Relaxed structures: P21/m HfSe3(10-1) on F-43m CdS(110)

2 cells of HfSe3(10-1) on 3 of CdS(110), with [010] along [1-1-2]; the film is strained by −1.3% and −3.6% in the plane and +1.0% along its normal. The learned potential PET-MAD placed the film on the substrate, for up to three pairs of terminations. DFT then relaxed up to 6 Å on each side of the interface, with the rest of the substrate held and the rest of the film rigid, and the same atoms of each slab alone.

The interface (33 Cd, 20 Hf, 33 S and 60 Se atoms), relaxed in r2SCAN+rVV10:
146
Lattice="4.1451 5.862 0 -8.2902 5.862 0 0 0 60.48" pbc="T T F"
S -2.065 1.59 7.172
S -6.21 7.452 7.172
S -2.065 7.452 7.172
Cd 0.007 0.443 7.82
Cd -4.138 6.305 7.82
Cd 0.007 6.305 7.82
Cd -2.067 2.965 9.269
Cd 2.078 2.965 9.269
Cd -2.067 8.827 9.269
S -4.14 4.418 9.438
S 0.005 4.418 9.438
S -4.14 10.28 9.438
S -2.069 1.511 11.409
S -6.214 7.373 11.409
S -2.069 7.373 11.409
Cd 0.003 0.048 11.503
Cd -4.142 5.91 11.503
Cd 0.003 5.91 11.503
Cd -2.072 2.931 13.513
Cd 2.072 2.931 13.513
S -4.145 4.396 13.513
S 0 4.397 13.513
Cd -2.072 8.793 13.513
S -4.145 10.258 13.513
Cd 0 0 15.586
S -2.073 1.466 15.586
Cd -4.145 5.862 15.586
Cd 0 5.862 15.586
S -6.218 7.327 15.586
S -2.073 7.328 15.586
Cd -2.072 2.931 17.659
Cd 2.072 2.931 17.659
S -4.145 4.396 17.659
S 0 4.397 17.659
Cd -2.072 8.793 17.659
S -4.145 10.258 17.659
Cd 0 0 19.731
S -2.073 1.466 19.731
Cd -4.145 5.862 19.731
Cd 0 5.862 19.731
S -6.218 7.327 19.731
S -2.073 7.328 19.731
Cd -2.072 2.931 21.804
Cd 2.072 2.931 21.804
S -4.145 4.396 21.804
S 0 4.397 21.804
Cd -2.072 8.793 21.804
S -4.145 10.258 21.804
Cd -0.042 5.964 23.776
S -6.2 7.272 23.795
S -2.074 1.489 23.885
Cd -4.093 5.855 23.889
Cd 4.135 5.864 23.856
S -2.088 7.425 23.957
S -0.035 4.353 25.736
Cd 2.059 2.937 25.798
S -4.126 10.21 25.899
Cd -2.138 2.967 25.987
S -4.148 4.503 26.043
Cd -2.009 8.822 26.161
Cd 0.095 6.041 27.507
Cd 0.003 0.293 27.597
Cd -4.248 6.249 27.89
S -6.347 7.587 27.938
S -2.086 1.533 28.035
S -1.923 7.288 28.168
Se -2.161 9.991 30.318
Se -1.396 4.898 30.414
Se -4.298 6.975 30.546
Se 0.884 7.819 30.718
Se 0.561 1.452 30.828
Se 2.702 4.283 30.768
Hf -1.792 7.478 31.146
Hf -3.936 4.514 31.41
Hf -3.725 11.03 32.526
Hf -5.851 8.122 32.576
Se -1.711 5.234 32.748
Se 1.903 4.868 32.914
Se 0.095 8.212 32.942
Se -0.191 1.873 33.031
Se -3.303 8.507 33.328
Se -5.381 5.604 33.43
Se -5.996 8.22 35.438
Se -3.924 11.151 35.438
Se -1.215 2.607 35.799
Se 0.857 5.538 35.799
Se -2.934 6.037 35.763
Se -0.861 8.968 35.763
Hf -5.536 5.705 36.245
Hf -3.463 8.636 36.245
Hf 0.708 3.466 37.532
Hf 2.781 6.398 37.532
Se -1.893 3.141 38.016
Se 0.18 6.072 38.016
Se -3.614 6.563 37.974
Se -1.542 9.494 37.974
Se -7.12 6.816 38.337
Se -5.047 9.747 38.337
Se 0.548 3.592 40.407
Se 2.621 6.523 40.407
Se -4.68 7.271 40.731
Se -2.607 10.202 40.731
Se -2.961 3.841 40.768
Se -0.889 6.772 40.768
Hf -7.282 6.94 41.214
Hf -5.209 9.871 41.214
Hf -1.037 4.701 42.5
Hf 1.035 7.632 42.5
Se -5.36 7.798 42.942
Se -3.288 10.729 42.942
Se -3.639 4.375 42.984
Se -1.566 7.306 42.984
Se -0.576 2.188 43.306
Se 1.497 5.119 43.306
Se -1.198 4.827 45.375
Se 0.875 7.758 45.375
Se 1.864 2.644 45.699
Se -4.707 5.076 45.736
Se 3.937 5.575 45.699
Se -2.635 8.007 45.736
Hf -0.737 2.312 46.182
Hf 1.335 5.243 46.182
Hf -2.783 5.936 47.468
Hf -0.711 8.867 47.468
Se 1.184 3.17 47.911
Se 3.256 6.101 47.911
Se -5.385 5.61 47.953
Se -3.312 8.541 47.953
Se -2.322 3.423 48.274
Se -0.249 6.354 48.274
Se -2.928 6.045 50.294
Se -0.856 8.976 50.294
Se 0.134 3.876 50.766
Se -6.499 6.368 50.81
Se 2.206 6.807 50.766
Se -4.426 9.299 50.81
Hf -2.501 3.546 51.197
Hf -0.428 6.477 51.197
Hf -4.367 7.067 52.34
Hf -2.295 9.998 52.34
Se -0.627 4.425 52.935
Se 1.446 7.356 52.935
Se -6.961 6.706 53.113
Se -4.888 9.637 53.113
Se -4.057 4.648 53.332
Se -1.984 7.579 53.332

The strained slab of P21/m HfSe3(10-1) alone (20 Hf and 60 Se atoms), relaxed in r2SCAN+rVV10:
80
Lattice="4.1451 5.862 0 -8.2902 5.862 0 0 0 36" pbc="T T F"
Se -4.263 7.002 6.507
Se -2.191 9.933 6.508
Se -1.354 4.941 6.715
Se 0.718 7.872 6.713
Se 0.622 1.347 6.928
Se 2.694 4.278 6.928
Hf -3.95 4.581 7.502
Hf -1.878 7.511 7.502
Hf -5.803 8.091 8.667
Hf -3.731 11.022 8.667
Se -1.809 5.27 9.015
Se 0.264 8.2 9.014
Se -0.157 1.904 9.086
Se 1.915 4.835 9.086
Se -5.378 5.591 9.56
Se -3.305 8.522 9.56
Se -5.988 8.216 11.584
Se -3.915 11.147 11.584
Se -1.207 2.603 11.945
Se 0.866 5.534 11.945
Se -2.925 6.033 11.908
Se -0.853 8.964 11.908
Hf -5.527 5.701 12.39
Hf -3.455 8.632 12.39
Hf 0.717 3.463 13.677
Hf 2.789 6.394 13.677
Se -3.606 6.559 14.119
Se -1.533 9.49 14.119
Se -1.884 3.137 14.161
Se 0.188 6.068 14.161
Se -7.112 6.812 14.483
Se -5.039 9.743 14.483
Se 0.556 3.589 16.552
Se 2.629 6.52 16.552
Se -2.953 3.837 16.913
Se -0.88 6.769 16.913
Se -4.671 7.267 16.876
Se -2.599 10.198 16.876
Hf -7.273 6.936 17.359
Hf -5.201 9.867 17.359
Hf -1.029 4.697 18.645
Hf 1.043 7.628 18.645
Se -3.63 4.372 19.129
Se -1.558 7.303 19.129
Se -5.352 7.794 19.088
Se -3.279 10.725 19.088
Se -0.567 2.184 19.451
Se 1.505 5.115 19.451
Se -1.19 4.823 21.52
Se 0.883 7.754 21.52
Se -6.417 8.502 21.845
Se -4.345 11.433 21.845
Se -4.699 5.072 21.881
Se -2.626 8.003 21.881
Hf -0.729 2.309 22.327
Hf 1.343 5.239 22.327
Hf -2.775 5.932 23.614
Hf -0.703 8.863 23.614
Se 1.192 3.167 24.056
Se -5.376 5.606 24.098
Se 3.265 6.098 24.056
Se -3.304 8.537 24.098
Se -2.313 3.419 24.419
Se -0.241 6.35 24.419
Se -2.92 6.041 26.44
Se -0.848 8.972 26.44
Se 0.142 3.872 26.911
Se 2.215 6.803 26.911
Se -6.49 6.364 26.955
Se -4.418 9.295 26.955
Hf -2.493 3.542 27.343
Hf -0.42 6.473 27.343
Hf -4.359 7.063 28.486
Hf -2.287 9.994 28.486
Se -0.618 4.421 29.08
Se 1.454 7.352 29.08
Se -6.953 6.702 29.258
Se -4.88 9.633 29.258
Se -4.048 4.644 29.478
Se -1.976 7.575 29.478
